Relaxed point defects in Ba3V4O13 (C2/c)

Each is one defect in a periodic cell, named by the atoms that it adds and removes. Nearby atoms may have rearranged, and its site needn't be the most stable one. Unless it was free, the lattice is the bulk crystal's, which may come from another functional.

Mo in place of one V atom (Ba18MoO78V23, charge +1), loosely relaxed in r2SCAN:
120
Lattice="3.9701 0 -9.4421 -11.9928 0 -9.7776 7.9815 13.3176 0.1678" pbc="T T T"
V -2.304 8.698 -17.828
O -6.424 1.229 -17.534
O -1.033 8.173 -16.676
Ba -4.457 2.969 -16.096
O -3.638 5.662 -15.981
V 0.283 8.644 -15.557
O 0.541 12.469 -15.271
O -7.153 2.8 -15.067
O 0.814 7.221 -14.885
O -2.143 3.041 -14.755
O -2.114 11.925 -14.82
V -3.473 6.153 -14.366
O -3.854 7.931 -14.367
V -0.549 2.733 -14.291
O -0.211 9.805 -14.322
V -0.535 11.586 -14.308
O 4.184 12.382 -14.186
O -1.885 5.868 -13.889
O -4.867 1.616 -13.766
O -4.536 5.258 -13.395
O 3.407 9.755 -13.195
V -4.324 0.186 -13.104
V -4.331 9.075 -13.121
Ba -7.468 1.513 -12.693
O -0.371 3.236 -12.682
O -0.397 12.088 -12.697
Ba 0.465 5.962 -12.457
O -5.602 8.453 -12.257
O 2.411 4.006 -12.054
Ba -3.053 12.317 -12.087
O 2.385 12.849 -12.1
O -3.014 9.512 -11.992
O -3.043 0.666 -11.949
Ba -3.013 3.543 -11.947
O -8.431 4.019 -11.895
Ba 4.968 8.041 -11.818
O -0.431 8.434 -11.685
Ba -6.445 5.97 -11.492
O 7.492 12.845 -11.504
Ba 1.378 1.52 -11.339
Ba 1.489 10.378 -11.285
O -5.671 3.212 -11.247
O 2.352 7.639 -11.079
V -1.746 0.184 -10.812
O -9.533 0.841 -10.796
V -1.708 9.067 -10.841
O -1.459 5.275 -10.572
O 6.513 9.74 -10.398
O -1.204 1.618 -10.159
O -1.199 10.505 -10.172
O -4.116 5.826 -10.064
O 3.722 1.526 -9.87
O 3.844 10.252 -9.883
Mo -10.586 1.759 -9.742
O -5.832 0.931 -9.623
V -5.496 2.717 -9.633
V -2.527 6.141 -9.587
O -2.201 7.928 -9.596
O -5.686 9.867 -9.57
V 2.543 7.141 -9.47
O 5.786 3.553 -9.43
O 2.196 5.354 -9.448
V 5.429 10.579 -9.405
O 5.736 12.368 -9.394
V 10.522 11.663 -9.292
O -3.907 3.031 -9.159
O -3.854 12.084 -9.193
O -6.817 7.297 -9.1
O 4.14 7.44 -9.015
O 1.103 2.795 -8.901
O 1.116 11.688 -8.872
O -6.568 3.575 -8.642
O 1.479 8.006 -8.476
O 9.422 12.489 -8.307
V 1.673 4.205 -8.223
V 1.631 13.124 -8.204
O -2.352 5.643 -7.977
O 5.611 10.078 -7.795
Ba -1.531 2.917 -7.745
Ba -1.512 11.715 -7.718
O -7.646 0.465 -7.567
Ba 6.48 7.381 -7.566
O 0.433 4.856 -7.337
Ba -4.984 5.314 -7.259
O 8.415 9.344 -7.207
O 3.011 3.69 -7.131
Ba 2.974 9.759 -7.074
O -2.468 0.44 -6.978
Ba 2.889 0.841 -6.967
O -2.427 9.281 -6.987
O 2.919 12.67 -7.039
O 5.565 4.859 -6.84
Ba -0.484 7.338 -6.604
Ba 7.444 11.785 -6.451
O 0.339 10.087 -6.355
O 0.291 1.202 -6.29
V 4.295 4.214 -5.989
V 4.26 13.12 -5.935
O -3.454 3.588 -5.845
O 4.512 8.014 -5.695
O 4.804 11.689 -5.277
O 1.851 7.47 -5.166
O -4.174 0.951 -4.839
O 3.76 5.355 -4.767
V 0.494 1.732 -4.692
O 0.193 3.518 -4.718
V 3.443 7.146 -4.71
V 0.521 10.591 -4.745
O 2.096 1.411 -4.254
O 2.102 10.257 -4.259
O -0.872 6.072 -4.172
O 7.169 10.533 -3.992
O -0.548 0.891 -3.661
V -0.32 4.665 -3.488
O 3.633 7.623 -3.096
Ba 4.461 10.394 -2.859
O 1.005 5.17 -2.362
O 6.33 12.115 -1.466
V 2.328 4.721 -1.277
O 2.897 6.115 -0.599

Mo in place of one V atom (Ba18MoO78V23, charge -1), loosely relaxed in r2SCAN:
120
Lattice="3.9701 0 -9.4421 -11.9928 0 -9.7776 7.9815 13.3176 0.1678" pbc="T T T"
V -2.307 8.686 -17.824
O -6.415 1.252 -17.514
O -1.026 8.172 -16.677
Ba -4.462 2.955 -16.098
O -3.632 5.654 -15.983
V 0.294 8.647 -15.563
O 0.527 12.466 -15.296
O -7.149 2.797 -15.067
O 0.818 7.216 -14.888
O -2.133 11.918 -14.809
O -2.146 3.016 -14.744
V -3.466 6.145 -14.366
V -0.545 2.736 -14.284
O -3.849 7.91 -14.35
O -0.219 9.817 -14.334
V -0.545 11.59 -14.316
O 4.18 12.38 -14.152
O -1.87 5.86 -13.897
O -4.852 1.643 -13.743
O -4.524 5.243 -13.39
O 3.433 9.752 -13.169
V -4.334 0.201 -13.075
V -4.335 9.077 -13.113
Ba -7.484 1.536 -12.681
O -0.376 3.248 -12.676
O -0.393 12.091 -12.704
Ba 0.487 5.965 -12.459
O -5.605 8.448 -12.242
O 2.4 4.001 -12.052
Ba -3.047 12.313 -12.074
O 2.365 12.863 -12.077
O -3.006 9.518 -11.993
O -3.043 0.662 -11.922
Ba -3.008 3.535 -11.936
O -8.374 3.997 -11.911
Ba 4.975 7.982 -11.819
O -0.412 8.438 -11.694
Ba -6.451 5.965 -11.495
O 7.514 12.851 -11.512
Ba 1.405 1.537 -11.345
Ba 1.491 10.392 -11.279
O -5.643 3.206 -11.226
O 2.347 7.661 -11.078
V -1.72 0.191 -10.807
O -9.525 0.823 -10.808
V -1.692 9.078 -10.849
O -1.448 5.279 -10.578
O 6.491 9.733 -10.42
O -1.19 1.632 -10.152
O -1.195 10.526 -10.177
O -4.108 5.821 -10.07
O 3.709 1.479 -9.852
O 3.828 10.292 -9.86
Mo -10.584 1.75 -9.744
O -5.807 0.934 -9.587
V -5.468 2.711 -9.613
V -2.518 6.142 -9.59
O -2.194 7.92 -9.61
O -5.688 9.868 -9.565
O 5.743 3.531 -9.494
V 2.532 7.162 -9.468
O 2.177 5.386 -9.439
V 5.429 10.58 -9.406
O 5.775 12.355 -9.388
V 10.53 11.653 -9.289
O -3.838 12.056 -9.195
O -3.876 3.027 -9.14
O -6.799 7.27 -9.094
O 4.133 7.456 -9.015
O 1.106 2.799 -8.89
O 1.135 11.669 -8.849
O -6.541 3.568 -8.617
O 1.473 8.036 -8.471
O 9.435 12.481 -8.295
V 1.668 4.219 -8.214
V 1.634 13.115 -8.177
O -2.348 5.647 -7.976
O 5.618 10.067 -7.8
Ba -1.515 2.919 -7.722
Ba -1.508 11.724 -7.72
Ba 6.489 7.363 -7.597
O -7.652 0.464 -7.549
O 0.427 4.876 -7.325
Ba -4.977 5.332 -7.262
O 8.406 9.338 -7.206
O 3.008 3.709 -7.123
Ba 2.977 9.782 -7.073
O -2.453 0.445 -6.979
Ba 2.898 0.865 -6.981
O -2.412 9.296 -6.989
O 2.921 12.674 -7.007
O 5.583 4.856 -6.856
Ba -0.486 7.343 -6.589
Ba 7.449 11.781 -6.45
O 0.299 1.19 -6.306
O 0.34 10.097 -6.339
V 4.311 4.216 -5.994
V 4.281 13.119 -5.923
O -3.461 3.601 -5.847
O 4.524 8.026 -5.721
O 4.815 11.677 -5.271
O 1.864 7.484 -5.187
O -4.141 0.968 -4.826
O 3.789 5.383 -4.777
V 0.503 1.726 -4.705
O 0.177 3.489 -4.727
V 3.458 7.161 -4.728
V 0.534 10.6 -4.729
O 2.115 1.423 -4.276
O 2.126 10.278 -4.269
O -0.858 6.102 -4.166
O 7.168 10.537 -3.994
O -0.529 0.876 -3.661
V -0.32 4.67 -3.49
O 3.647 7.649 -3.115
Ba 4.47 10.397 -2.852
O 1.017 5.161 -2.401
O 6.337 12.104 -1.466
V 2.371 4.727 -1.302
O 2.879 6.158 -0.609

Mo in place of one V atom (Ba18MoO78V23, atomic moments summing to 0.9 μB), loosely relaxed in r2SCAN:
120
Lattice="3.9701 0 -9.4421 -11.9928 0 -9.7776 7.9815 13.3176 0.1678" pbc="T T T"
V -2.3 8.693 -17.82
O -6.416 1.229 -17.512
O -1.035 8.172 -16.659
Ba -4.484 2.96 -16.128
O -3.641 5.656 -15.983
V 0.289 8.646 -15.552
O 0.538 12.456 -15.28
O -7.156 2.812 -15.065
O 0.821 7.221 -14.886
O -2.162 3.025 -14.756
O -2.121 11.903 -14.821
V -3.475 6.148 -14.368
O -3.856 7.924 -14.363
V -0.566 2.729 -14.294
O -0.206 9.801 -14.314
V -0.54 11.58 -14.31
O 4.17 12.386 -14.164
O -1.882 5.866 -13.897
O -4.873 1.627 -13.761
O -4.534 5.255 -13.392
O 3.426 9.748 -13.181
V -4.34 0.199 -13.089
V -4.335 9.073 -13.12
Ba -7.517 1.556 -12.671
O -0.393 3.232 -12.686
O -0.398 12.079 -12.699
Ba 0.502 5.942 -12.459
O -5.604 8.452 -12.252
O 2.391 3.992 -12.052
Ba -3.052 12.342 -12.083
O 2.368 12.866 -12.085
O -3.013 9.512 -11.995
O -3.046 0.671 -11.943
Ba -3.013 3.548 -11.943
O -8.376 3.978 -11.92
Ba 4.973 7.954 -11.809
O -0.43 8.431 -11.687
Ba -6.495 5.944 -11.488
O 7.503 12.862 -11.514
Ba 1.42 1.551 -11.347
Ba 1.493 10.379 -11.291
O -5.633 3.2 -11.23
O 2.33 7.665 -11.068
V -1.734 0.196 -10.818
O -9.548 0.82 -10.813
V -1.707 9.066 -10.844
O -1.456 5.278 -10.573
O 6.497 9.738 -10.411
O -1.198 1.626 -10.157
O -1.199 10.505 -10.175
O -4.115 5.82 -10.066
O 6.849 6.181 -10.034
O 3.832 10.275 -9.878
O 3.692 1.502 -9.836
Mo -10.592 1.754 -9.738
O -5.804 0.92 -9.609
V -5.463 2.706 -9.62
V -2.526 6.138 -9.587
O -2.206 7.925 -9.601
O -5.677 9.856 -9.564
O 5.757 3.517 -9.465
V 2.514 7.16 -9.461
O 2.167 5.378 -9.44
V 5.423 10.585 -9.414
O 5.749 12.372 -9.406
V 10.522 11.651 -9.291
O -3.856 12.064 -9.186
O -3.875 3.022 -9.143
O -6.795 7.285 -9.088
O 4.105 7.468 -8.997
O 1.083 2.812 -8.901
O 1.124 11.678 -8.87
O -6.537 3.56 -8.627
O 1.448 8.027 -8.468
O 9.419 12.473 -8.306
V 1.665 4.215 -8.22
V 1.641 13.113 -8.2
O -2.352 5.645 -7.975
O 5.61 10.087 -7.805
Ba -1.514 2.919 -7.714
Ba -1.518 11.734 -7.724
O -7.634 0.454 -7.561
Ba 6.477 7.356 -7.625
O 0.431 4.867 -7.325
Ba -4.987 5.318 -7.263
O 8.409 9.339 -7.213
O 3.005 3.696 -7.135
Ba 2.971 9.754 -7.077
O -2.468 0.436 -6.98
Ba 2.897 0.852 -6.978
O -2.424 9.286 -6.984
O 2.923 12.659 -7.031
O 5.563 4.861 -6.848
Ba -0.483 7.328 -6.561
Ba 7.452 11.792 -6.448
O 0.293 1.198 -6.315
O 0.336 10.101 -6.345
V 4.292 4.22 -5.995
V 4.264 13.116 -5.931
O -3.476 3.59 -5.849
O 4.53 8.025 -5.717
O 4.809 11.686 -5.274
O 1.868 7.507 -5.193
O -4.176 0.95 -4.843
O 3.759 5.377 -4.788
V 0.498 1.729 -4.709
O 0.193 3.49 -4.714
V 3.454 7.166 -4.731
V 0.526 10.598 -4.733
O 2.105 1.393 -4.282
O 2.115 10.281 -4.266
O -0.861 6.103 -4.152
O 7.163 10.528 -3.995
O -0.545 0.872 -3.68
V -0.317 4.671 -3.471
O 3.648 7.653 -3.121
Ba 4.455 10.393 -2.854
O 0.995 5.165 -2.377
O 6.329 12.095 -1.467
V 2.388 4.733 -1.288

Mo in place of one V atom (Ba18MoO78V23, charge +1), relaxed in HSE06:
120
Lattice="3.9701 0 -9.4421 -11.9928 0 -9.7776 7.9815 13.3176 0.1678" pbc="T T T"
V -2.307 8.698 -17.815
O -6.424 1.239 -17.568
O -1.035 8.172 -16.67
Ba -4.448 2.963 -16.093
O -3.636 5.66 -15.956
V 0.284 8.645 -15.563
O 0.514 12.455 -15.296
O -7.158 2.817 -15.066
O 0.813 7.245 -14.878
O -2.138 3.026 -14.755
O -2.114 11.911 -14.812
V -3.466 6.153 -14.356
O -0.212 9.813 -14.353
V -0.555 2.731 -14.305
O -3.859 7.923 -14.333
V -0.543 11.585 -14.324
O 4.178 12.375 -14.152
O -1.889 5.879 -13.892
O -4.86 1.598 -13.766
O -4.506 5.267 -13.376
O 3.43 9.769 -13.173
V -4.33 0.186 -13.092
V -4.334 9.076 -13.11
Ba -7.471 1.522 -12.701
O -0.373 3.234 -12.71
O -0.399 12.085 -12.726
Ba 0.46 5.971 -12.455
O -5.599 8.472 -12.256
O 2.416 4.022 -12.06
Ba -3.053 12.307 -12.087
O 2.384 12.865 -12.1
O -3.011 9.505 -11.992
O -3.044 0.655 -11.949
Ba -3.016 3.533 -11.946
O -8.431 4.034 -11.9
Ba 4.966 8.035 -11.818
O -0.43 8.449 -11.685
Ba -6.436 5.985 -11.493
O 7.493 12.863 -11.508
Ba 1.384 1.535 -11.346
Ba 1.495 10.39 -11.281
O -5.671 3.206 -11.22
O 2.351 7.638 -11.05
V -1.701 9.064 -10.851
V -1.739 0.182 -10.824
O -9.567 0.859 -10.811
O -1.492 5.286 -10.592
O 6.482 9.752 -10.415
O -1.203 1.594 -10.16
O -1.203 10.485 -10.175
O -4.117 5.839 -10.062
O 3.726 1.544 -9.862
O 3.846 10.272 -9.877
Mo -10.595 1.767 -9.756
O -5.838 0.937 -9.588
V -5.485 2.713 -9.621
V -2.539 6.141 -9.6
O -2.196 7.919 -9.63
O 5.791 3.54 -9.465
V 2.548 7.14 -9.456
O -5.68 9.872 -9.531
O 2.187 5.363 -9.415
V 5.421 10.582 -9.416
O 5.745 12.362 -9.425
V 10.532 11.658 -9.278
O -3.907 3.014 -9.161
O -3.855 12.067 -9.192
O -6.815 7.32 -9.098
O 4.135 7.427 -9.02
O 1.103 2.816 -8.9
O 1.118 11.708 -8.871
O -6.535 3.562 -8.624
O 1.509 8 -8.455
O 9.452 12.476 -8.288
V 1.669 4.205 -8.213
V 1.624 13.124 -8.191
O -2.355 5.644 -8.005
O 5.61 10.086 -7.819
Ba -1.537 2.908 -7.746
Ba -1.517 11.696 -7.718
O -7.648 0.447 -7.563
Ba 6.471 7.375 -7.564
O 0.437 4.842 -7.336
Ba -4.985 5.319 -7.262
O 8.42 9.332 -7.206
O 3.009 3.693 -7.13
Ba 2.974 9.771 -7.07
O -2.47 0.427 -6.978
Ba 2.882 0.844 -6.962
O -2.434 9.266 -6.986
O 2.918 12.684 -7.036
O 5.56 4.842 -6.837
Ba -0.477 7.329 -6.607
Ba 7.449 11.775 -6.451
O 0.294 1.202 -6.267
O 0.338 10.092 -6.325
V 4.297 4.21 -5.997
O -3.48 3.575 -5.865
V 4.266 13.123 -5.944
O 4.483 8.004 -5.719
O 4.798 11.71 -5.276
O 1.853 7.465 -5.17
O -4.168 0.959 -4.869
O 3.758 5.362 -4.802
V 0.508 1.73 -4.684
O 0.198 3.508 -4.687
V 3.432 7.146 -4.73
V 0.525 10.594 -4.729
O 2.098 1.418 -4.263
O 2.095 10.271 -4.257
O -0.866 6.049 -4.179
O 7.172 10.514 -3.992
O -0.516 0.903 -3.646
V -0.32 4.664 -3.483
O 3.629 7.622 -3.13
Ba 4.452 10.405 -2.859
O 1.007 5.163 -2.362
O 6.332 12.108 -1.437
V 2.337 4.721 -1.29
O 2.897 6.094 -0.601

Mo in place of one V atom (Ba18MoO78V23, atomic moments summing to 0.9 μB), loosely relaxed in HSE06:
120
Lattice="3.9701 0 -9.4421 -11.9928 0 -9.7776 7.9815 13.3176 0.1678" pbc="T T T"
V -2.297 8.689 -17.806
O -6.418 1.227 -17.546
O -1.033 8.173 -16.649
Ba -4.473 2.947 -16.125
O -3.638 5.655 -15.959
V 0.292 8.646 -15.553
O 0.505 12.435 -15.309
O -7.164 2.834 -15.07
O 0.822 7.245 -14.872
O -2.154 3.01 -14.758
O -2.125 11.886 -14.807
V -3.465 6.147 -14.359
V -0.57 2.726 -14.31
O -3.852 7.918 -14.321
O -0.201 9.806 -14.337
V -0.549 11.577 -14.323
O 4.162 12.373 -14.126
O -1.884 5.873 -13.901
O -4.864 1.607 -13.766
O -4.501 5.262 -13.377
O 3.464 9.752 -13.151
V -4.344 0.199 -13.079
V -4.335 9.077 -13.106
Ba -7.513 1.578 -12.673
O -0.39 3.227 -12.715
O -0.396 12.076 -12.729
Ba 0.486 5.957 -12.46
O -5.596 8.475 -12.247
O 2.38 4.014 -12.056
Ba -3.05 12.323 -12.087
O 2.373 12.885 -12.077
O -3.01 9.514 -11.991
O -3.044 0.668 -11.945
Ba -3.009 3.542 -11.944
O -8.33 3.987 -11.918
Ba 4.979 7.934 -11.798
O -0.434 8.445 -11.689
Ba -6.45 5.979 -11.489
O 7.504 12.882 -11.521
Ba 1.416 1.56 -11.346
Ba 1.498 10.393 -11.294
O -5.613 3.191 -11.197
O 2.322 7.666 -11.044
V -1.701 9.066 -10.853
V -1.728 0.198 -10.832
O -9.584 0.828 -10.826
O -1.481 5.287 -10.587
O 6.458 9.756 -10.434
O -1.195 1.607 -10.159
O -1.198 10.483 -10.171
O -4.107 5.827 -10.054
O 6.824 6.217 -10.043
O 3.825 10.307 -9.864
O 3.683 1.499 -9.825
Mo -10.613 1.748 -9.753
O -5.804 0.924 -9.566
V -5.447 2.701 -9.601
V -2.531 6.139 -9.595
O -2.205 7.919 -9.636
O 5.739 3.477 -9.485
O -5.674 9.853 -9.531
O 2.145 5.395 -9.409
V 2.499 7.171 -9.447
V 5.411 10.596 -9.426
O 5.761 12.372 -9.438
V 10.535 11.64 -9.278
O -3.852 12.034 -9.191
O -3.87 3.004 -9.137
O -6.777 7.298 -9.081
O 4.075 7.473 -8.987
O 1.079 2.841 -8.903
O 1.124 11.7 -8.87
O -6.504 3.552 -8.61
O 1.447 8.032 -8.459
O 9.454 12.453 -8.283
V 1.656 4.222 -8.209
V 1.637 13.11 -8.183
O -2.349 5.65 -7.997
O 5.611 10.102 -7.831
Ba -1.523 2.909 -7.72
Ba -1.52 11.712 -7.722
O -7.631 0.435 -7.553
Ba 6.476 7.349 -7.639
O 0.431 4.854 -7.317
Ba -4.985 5.326 -7.262
O 8.415 9.321 -7.216
O 3 3.704 -7.138
Ba 2.968 9.763 -7.08
O -2.468 0.419 -6.984
Ba 2.888 0.849 -6.971
O -2.43 9.27 -6.98
O 2.925 12.659 -7.027
O 5.561 4.844 -6.853
Ba -0.483 7.327 -6.561
Ba 7.457 11.77 -6.449
O 0.286 1.2 -6.29
O 0.333 10.104 -6.312
V 4.294 4.222 -6.011
O -3.498 3.577 -5.868
V 4.272 13.114 -5.942
O 4.506 8.02 -5.745
O 4.814 11.709 -5.268
O 1.875 7.505 -5.204
O -4.17 0.956 -4.878
O 3.762 5.388 -4.828
V 3.451 7.171 -4.756
V 0.5 1.725 -4.7
O 0.176 3.482 -4.69
V 0.537 10.595 -4.715
O 2.093 1.402 -4.289
O 2.122 10.303 -4.277
O -0.874 6.063 -4.166
O 7.167 10.507 -3.999
O -0.523 0.883 -3.665
V -0.33 4.661 -3.466
O 3.654 7.656 -3.16
Ba 4.449 10.405 -2.855
O 0.952 5.139 -2.398
O 6.333 12.088 -1.438
V 2.426 4.746 -1.302

F in place of one O atom (Ba18FO77V24, charge +1), loosely relaxed in r2SCAN:
120
Lattice="3.9701 0 -9.4421 -11.9928 0 -9.7776 7.9815 13.3176 0.1678" pbc="T T T"
V -2.291 8.705 -17.815
O -6.454 1.27 -17.589
O -1.047 8.178 -16.63
Ba -4.471 2.97 -16.168
O -3.645 5.652 -15.99
V 0.283 8.661 -15.532
O 0.546 12.525 -15.254
O -7.137 2.809 -15.109
O 0.822 7.244 -14.853
O -2.139 3.034 -14.777
O -2.109 11.922 -14.814
V -3.493 6.153 -14.377
O -3.89 7.931 -14.399
V -0.549 2.728 -14.298
O -0.172 9.849 -14.305
V -0.526 11.624 -14.3
O 4.214 12.38 -14.201
O -1.904 5.879 -13.887
O -4.848 1.617 -13.804
O -4.553 5.266 -13.4
O 3.413 9.761 -13.19
V -4.305 0.191 -13.13
V -4.341 9.062 -13.132
Ba -7.443 1.527 -12.753
O -0.381 3.237 -12.688
O -0.41 12.123 -12.683
Ba 0.467 5.951 -12.446
O -5.619 8.447 -12.275
O 2.402 3.999 -12.057
Ba -3.073 12.279 -12.095
O 2.396 12.853 -12.138
O -3.035 0.67 -11.964
Ba -3.015 3.548 -11.966
O -3.016 9.459 -11.998
O -8.442 3.965 -11.885
Ba 4.965 8.016 -11.815
O -0.423 8.427 -11.667
Ba -6.469 5.951 -11.482
O 7.506 12.853 -11.509
Ba 1.401 1.534 -11.321
O -5.66 3.191 -11.274
Ba 1.492 10.379 -11.292
O 2.347 7.652 -11.076
V -1.736 0.192 -10.824
F -9.564 0.806 -10.817
V -1.711 9.051 -10.833
O -1.465 5.266 -10.562
O 6.503 9.737 -10.406
O -1.194 1.621 -10.165
O -1.228 10.509 -10.185
O -4.122 5.826 -10.062
O 3.837 10.265 -9.879
O 3.745 1.605 -9.77
V -10.633 1.776 -9.704
V -5.486 2.704 -9.658
O -5.847 0.92 -9.629
V -2.533 6.132 -9.578
O -2.191 7.918 -9.579
O 2.169 5.362 -9.458
V 2.537 7.146 -9.47
O -5.643 9.866 -9.549
O 5.811 3.458 -9.417
V 5.426 10.584 -9.412
O 5.745 12.372 -9.407
V 10.533 11.665 -9.286
O -3.896 3.006 -9.186
O -3.841 12.095 -9.212
O -6.803 7.308 -9.095
O 4.139 7.431 -9.019
O 1.1 2.794 -8.88
O 1.108 11.678 -8.88
O -6.547 3.584 -8.674
O 1.482 8.012 -8.468
O 9.436 12.492 -8.3
V 1.659 4.22 -8.222
V 1.612 13.117 -8.21
O -2.367 5.633 -7.968
O 5.612 10.087 -7.801
Ba -1.535 2.91 -7.744
Ba -1.526 11.706 -7.713
O -7.684 0.454 -7.596
Ba 6.484 7.396 -7.577
O 0.411 4.869 -7.347
Ba -4.993 5.31 -7.256
O 8.42 9.365 -7.22
O 2.986 3.736 -7.109
Ba 2.98 9.761 -7.073
O -2.48 0.434 -6.992
Ba 2.895 0.884 -6.995
O -2.435 9.278 -6.987
O 2.891 12.683 -7.028
O 5.554 4.891 -6.862
Ba -0.484 7.336 -6.592
Ba 7.446 11.797 -6.453
O 0.336 10.077 -6.353
O 0.285 1.2 -6.273
V 4.3 4.236 -5.997
V 4.253 13.117 -5.94
O -3.454 3.585 -5.848
O 4.516 8.027 -5.678
O 4.795 11.681 -5.289
O 1.857 7.454 -5.158
O -4.164 0.947 -4.839
V 0.511 1.739 -4.682
O 0.203 3.524 -4.707
O 3.795 5.36 -4.746
V 3.451 7.147 -4.698
V 0.529 10.586 -4.745
O 2.119 1.43 -4.263
O 2.11 10.243 -4.269
O -0.85 6.079 -4.144
O 7.185 10.542 -3.976
O -0.512 0.902 -3.624
V -0.312 4.661 -3.467
O 3.629 7.62 -3.08
Ba 4.453 10.396 -2.862
O 1.002 5.136 -2.318
O 6.327 12.111 -1.461
V 2.326 4.65 -1.237
O 2.91 6.037 -0.551

F in place of one O atom (Ba18FO77V24, charge -1), relaxed in r2SCAN:
120
Lattice="3.9701 0 -9.4421 -11.9928 0 -9.7776 7.9815 13.3176 0.1678" pbc="T T T"
V -2.318 8.693 -17.823
O -6.398 1.217 -17.572
O -1.038 8.195 -16.666
Ba -4.504 2.95 -16.226
O -3.662 5.661 -15.987
V 0.286 8.662 -15.55
O 0.507 12.491 -15.289
O -7.158 2.807 -15.115
O 0.809 7.23 -14.875
O -2.173 3.033 -14.791
O -2.151 11.901 -14.783
V -3.495 6.155 -14.371
O -3.846 7.93 -14.359
V -0.579 2.723 -14.324
O -0.2 9.84 -14.317
V -0.555 11.608 -14.303
O 4.186 12.361 -14.176
O -1.902 5.854 -13.895
O -4.856 1.628 -13.818
O -4.56 5.281 -13.383
O 3.454 9.729 -13.173
V -4.321 0.207 -13.123
V -4.342 9.078 -13.109
Ba -7.471 1.551 -12.738
O -0.399 3.219 -12.711
O -0.403 12.115 -12.69
Ba 0.469 5.955 -12.459
O -5.616 8.435 -12.256
O 2.358 3.987 -12.072
Ba -3.06 12.333 -12.065
O 2.384 12.877 -12.109
O -3.03 0.694 -11.979
Ba -3.017 3.556 -11.98
O -3.02 9.517 -11.981
O -8.433 3.942 -11.9
Ba 4.965 7.939 -11.805
O -0.428 8.433 -11.689
Ba -6.507 5.944 -11.482
O 7.521 12.867 -11.545
Ba 1.442 1.538 -11.326
O -5.644 3.193 -11.27
Ba 1.485 10.394 -11.312
O 2.328 7.673 -11.076
V -1.722 0.206 -10.851
F -9.481 0.834 -10.861
V -1.703 9.079 -10.84
O -1.478 5.28 -10.579
O 6.474 9.723 -10.428
O -1.184 1.631 -10.172
O -1.203 10.527 -10.176
O -4.139 5.836 -10.062
O 3.814 10.284 -9.87
O 3.771 1.562 -9.84
V -10.604 1.758 -9.699
V -5.462 2.71 -9.653
O -5.816 0.936 -9.613
V -2.547 6.146 -9.588
O -2.209 7.923 -9.602
O -5.709 9.861 -9.581
O 2.141 5.391 -9.464
V 2.501 7.165 -9.468
O 5.749 12.366 -9.45
O 5.873 3.457 -9.368
V 5.414 10.589 -9.427
V 10.525 11.645 -9.299
O -3.866 3.016 -9.195
O -3.836 12.013 -9.22
O -6.813 7.274 -9.083
O 4.099 7.46 -9
O 1.096 2.804 -8.895
O 1.113 11.674 -8.894
O -6.52 3.593 -8.664
O 1.437 8.03 -8.472
O 9.45 12.484 -8.291
V 1.646 4.23 -8.227
V 1.646 13.101 -8.21
O -2.374 5.649 -7.975
O 5.61 10.098 -7.815
Ba -1.529 2.914 -7.746
Ba -1.522 11.745 -7.712
Ba 6.48 7.376 -7.61
O -7.616 0.443 -7.544
O 0.396 4.88 -7.347
Ba -5.004 5.339 -7.259
O 8.395 9.352 -7.212
O 2.981 3.757 -7.122
Ba 2.976 9.758 -7.086
O 2.952 12.625 -7.073
O -2.443 0.437 -7.001
Ba 2.938 0.903 -7.039
O -2.419 9.302 -6.981
O 5.554 4.908 -6.85
Ba -0.503 7.337 -6.568
O 0.343 10.085 -6.35
Ba 7.466 11.795 -6.439
O 0.317 1.215 -6.332
V 4.293 4.244 -5.999
V 4.281 13.103 -5.964
O -3.483 3.586 -5.877
O 4.523 8.029 -5.7
O 4.824 11.68 -5.281
O 1.861 7.478 -5.179
O -4.203 0.948 -4.896
O 3.779 5.381 -4.752
V 0.517 1.725 -4.724
O 0.192 3.493 -4.709
V 3.453 7.162 -4.712
V 0.544 10.583 -4.74
O 2.122 1.41 -4.286
O 2.144 10.276 -4.294
O -0.839 6.096 -4.124
O 7.165 10.544 -3.978
O -0.531 0.86 -3.705
V -0.326 4.647 -3.458
O 3.632 7.643 -3.097
Ba 4.467 10.397 -2.858
O 0.965 5.096 -2.31
O 6.33 12.115 -1.472
V 2.333 4.629 -1.22
O 2.87 6.071 -0.561
